Relaxed structures from a DFT study of an O vacancy near the interface of HfO2/SiO2 on Si(001) (model 2)

They can include metastable forms and reference structures, such as a clean host or a free molecule. Learned potentials proposed many of the starting structures, and made any amorphous part.

A reaction's end (H4Hf33O129Si122), relaxed in HSE06:
288
Lattice="10.8885 0 0 0 10.8885 0 -0.2638 -0.329 39.0348" pbc="T T T"
O 7.961 8.006 0.234
O 2.743 8.102 0.299
O 2.678 2.608 0.391
Si 1.657 6.925 0.629
Si 9.029 9.197 0.589
Si 7.371 1.653 0.669
Si 6.841 6.907 0.701
Si 1.587 1.455 0.758
Si 8.98 3.463 0.761
Si 3.76 3.741 0.831
Si 3.848 9.22 0.772
Si 10.783 8.051 1.769
Si 5.477 2.549 1.883
Si 8.031 5.267 1.937
Si 10.782 2.558 1.987
Si 2.628 5.343 2.098
Si 5.374 8.062 2.108
Si 2.678 10.759 2.068
Si 8.103 10.785 2.071
Si 9.467 6.666 3.227
Si 4.102 1.235 3.338
Si 1.225 9.37 3.291
Si 9.528 1.177 3.417
Si 6.702 3.946 3.351
Si 1.214 3.972 3.368
Si 4.03 6.662 3.433
Si 6.704 9.465 3.426
Si 2.674 2.608 4.655
Si 8.108 2.585 4.686
Si 10.768 5.343 4.703
Si 2.611 8.044 4.69
Si 8.121 8.034 4.651
Si 5.373 5.283 4.755
Si 10.85 10.708 4.755
Si 5.356 10.787 4.791
Si 1.338 1.227 6.041
Si 6.757 6.678 6.043
Si 6.751 1.258 6.09
Si 3.994 3.944 6.092
Si 9.436 3.96 6.065
Si 1.27 6.68 6.059
Si 3.968 9.397 6.081
Si 9.454 9.369 6.081
Si -0.047 2.59 7.382
Si 5.388 2.61 7.446
Si 2.633 5.327 7.423
Si 8.087 5.325 7.428
Si 5.366 8.025 7.399
Si 10.816 8.022 7.439
Si 8.093 10.755 7.425
Si 2.643 10.769 7.45
Si 4.031 1.235 8.78
Si 9.473 1.24 8.754
Si 1.284 3.955 8.773
Si 6.736 3.99 8.814
Si 4.003 6.683 8.788
Si 9.447 6.671 8.793
Si 1.275 9.394 8.797
Si 6.725 9.379 8.769
Si 2.681 2.617 10.113
Si 8.149 2.629 10.127
Si 10.796 5.301 10.133
Si 5.374 10.741 10.12
Si 10.765 10.73 10.131
Si 5.361 5.346 10.173
Si 8.085 8.031 10.15
Si 2.654 8.053 10.162
Si 1.292 1.217 11.375
Si 6.782 1.219 11.401
Si 4.028 3.959 11.526
Si 1.249 6.673 11.473
Si 6.727 6.708 11.547
Si 4.032 9.414 11.531
Si 9.474 3.982 11.565
Si 9.405 9.387 11.551
Si 2.608 -0.082 12.785
Si 5.468 2.54 12.777
Si 0.028 2.55 12.786
Si 2.621 5.351 12.829
Si 8.026 -0.094 12.88
Si 8.047 5.33 12.934
Si 10.772 7.995 12.88
Si 5.423 8.117 12.942
Si 9.514 1.232 14.117
Si 4.011 1.275 14.095
Si 1.286 9.41 14.138
Si 1.357 3.885 14.194
Si 4.009 6.709 14.176
Si 6.732 3.855 14.268
Si 9.347 6.737 14.335
Si 6.632 9.601 14.418
Si 4.943 4.922 15.34
Si 10.532 4.966 15.341
Si 3.366 3.143 15.364
Si 8.405 2.7 15.546
Si 2.837 8.28 15.472
Si 10.646 10.579 15.455
Si 8.286 8.488 15.677
Si 4.859 10.713 15.766
O 9.425 3.917 15.928
O 9.532 9.495 16.01
O 3.845 9.434 16.064
H 0.386 0.324 16.646
O 0.532 5.381 16.613
O 2.098 7.56 16.731
H 5.232 5.22 16.771
O 8.118 1.873 16.925
O 3.771 2.638 16.901
O 7.612 8.223 17.166
Si 1.207 6.483 17.514
Si 4.591 1.47 17.688
O -0.019 7.273 18.201
Si 7.61 1.357 18.375
O 6.035 1.823 18.4
O 7.599 10.609 18.417
O 2.128 5.585 18.506
Si 7.593 9.006 18.587
O 3.554 1.336 18.98
O 3.945 7.308 19.038
O 4.153 9.855 19.315
O 8.581 1.93 19.547
O 6.329 8.47 19.477
O 8.876 8.525 19.455
Si 10.335 7.829 19.6
Si 3.083 6.097 19.686
Si 4.752 8.455 19.827
Si 3.631 0.243 20.137
O 4.166 5.062 20.245
O 0.568 8.711 20.277
O 10.422 3.719 20.55
O 9.956 6.535 20.564
Si 9.612 2.309 20.788
O 6.772 5.727 20.763
O 2.029 6.5 20.88
O 2.23 10.71 20.894
O 10.718 1.076 20.966
Si 5.41 5.032 21.277
O 4.605 0.616 21.359
O 4.213 8.304 21.366
O 5.584 3.488 21.672
Hf 8.245 6.652 21.679
Hf 1.972 8.438 21.681
Hf 0.225 5.16 21.799
O 6.976 10.417 21.783
Si 1.021 0.479 21.875
O 8.763 2.354 22.177
O 9.068 8.625 22.305
Si 5.616 0.134 22.494
O 6.783 7.867 22.601
Si 7.63 9.272 22.727
O 0.7 9.954 22.661
O 9.178 5.373 22.773
O 5.055 5.673 22.784
O 1.661 1.523 22.883
O 0.569 7.28 22.946
O -0.02 3.646 23.047
O 2.016 4.945 23.107
O 5.97 1.395 23.471
O 2.89 8.105 23.487
Hf 5.386 3.494 23.607
Hf 4.893 7.679 23.61
O 5.225 9.862 23.575
Hf 9.1 3.27 23.904
Hf 10.429 8.776 24.003
Hf 1.601 3.118 24.104
O 7.886 9.879 24.201
O 3.665 2.783 24.32
O 7.184 3.923 24.256
Hf 1.957 6.485 24.447
O 8.979 7.663 24.931
O 8.256 1.813 25.25
O -0.141 2.361 25.193
O 3.802 6.524 25.179
Hf 6.646 0.396 25.255
O 0.628 5.178 25.336
O 6.129 7.491 25.252
O 0.021 10.189 25.409
O 0.675 7.773 25.589
O 5.216 4.376 25.846
O 9.082 4.444 25.891
O 5.812 1.977 26.146
O 2.025 3.306 26.125
Hf 9.97 6.298 26.11
Hf 9.796 0.794 26.291
Hf 7.54 8.553 26.345
Hf 3.912 2.765 26.423
Hf 7.164 3.598 26.389
O 5.664 10.046 26.43
O 8.19 10.486 26.577
Hf 5.175 6.3 26.756
Hf 0.21 3.672 27.01
Hf 1.177 9.38 27.143
O 3.08 8.814 27.216
O 3.35 1.001 27.284
O 8.996 7.566 27.434
O 6.841 5.227 27.519
O 9.733 2.288 27.674
O 10.684 5.505 27.849
O 6.324 7.78 27.785
O 0.075 0.031 27.873
Hf 4.469 10.149 28.133
O 7.235 2.798 28.299
O 3.863 3.535 28.323
O 3.838 6.228 28.254
O 1.108 2.707 28.527
O 0.753 7.968 28.465
O 6.454 10.143 29.061
Hf 2.907 1.926 29.19
O 2.323 10.01 29.224
Hf 9.918 7.107 29.278
Hf 2.722 7.74 29.286
O 4.603 0.852 29.45
Hf 10.524 1.359 29.447
Hf 7.164 4.495 29.515
Hf 6.606 1.277 29.578
O 4.481 8.616 29.612
O 8.618 0.769 29.664
O 8.868 5.441 29.749
Hf 6.436 8.157 29.812
Hf 4.139 4.816 30.013
O 5.945 6.05 29.972
O 8.566 8.438 30.044
O 5.647 3.214 30.259
O 1.52 1.252 30.496
O 2.723 6.064 30.535
O 2.894 3.304 30.813
O 10.508 10.492 30.816
O 10.5 2.84 31.032
O -0.164 6.426 30.99
O 1.804 8.23 31.108
Hf 1.641 10.198 31.204
Hf 8.528 10.321 31.265
O 7.847 3.797 31.357
O 6.999 1.11 31.516
Hf 9.698 4.707 31.568
O 6.801 9.155 31.662
Hf 1.383 2.731 32.025
O 4.965 4.782 32.135
O 3.381 10.384 32.087
Hf 6.135 2.893 32.316
Hf 1.54 6.529 32.262
O 0.789 4.581 32.485
O 5.331 7.465 32.665
O 4.658 1.654 32.849
O 1.152 0.768 32.932
Si 6.186 8.761 33.127
Si 4.733 6.028 33.182
O 8.851 10.358 33.238
Si 4.202 0.176 33.28
O 9.014 5.358 33.285
O 3.161 6.216 33.375
O 0.572 7.595 33.61
O 5.354 10.009 33.728
O 6.538 3.331 34.189
O 7.397 8.453 34.168
Si 1.697 0.953 34.448
O 1.604 2.644 34.407
O 5.603 5.769 34.505
O 3.186 0.384 34.569
Si 8.545 9.549 34.609
Si 9.245 5.146 34.856
O 10.203 3.827 35.026
Si 0.028 7.649 35.11
Si 6.39 4.55 35.214
O 9.911 8.916 35.228
O 10.018 6.375 35.53
Si 0.811 3.584 35.554
O 0.793 0.419 35.662
O 7.877 4.972 35.684
O 1.631 4.923 35.801
O 7.91 10.404 35.85
O 1.318 7.555 36.126
O 5.494 4.283 36.531
Si 1.931 6.192 36.777
O 0.743 2.68 36.888
Si 0.255 1.139 37.022
O 3.548 6.201 36.963
O 9.546 1.079 37.112
Si 8.363 -0.011 37.323
Si 4.694 5.213 37.575
O 7.146 0.701 38.15
O 1.157 5.92 38.19
O 8.995 9.659 38.208
O 0.878 0.482 38.352
H 9.093 3.516 38.41
O 5.764 6.091 38.412
O 3.956 4.146 38.511
H 4.21 9.484 38.597
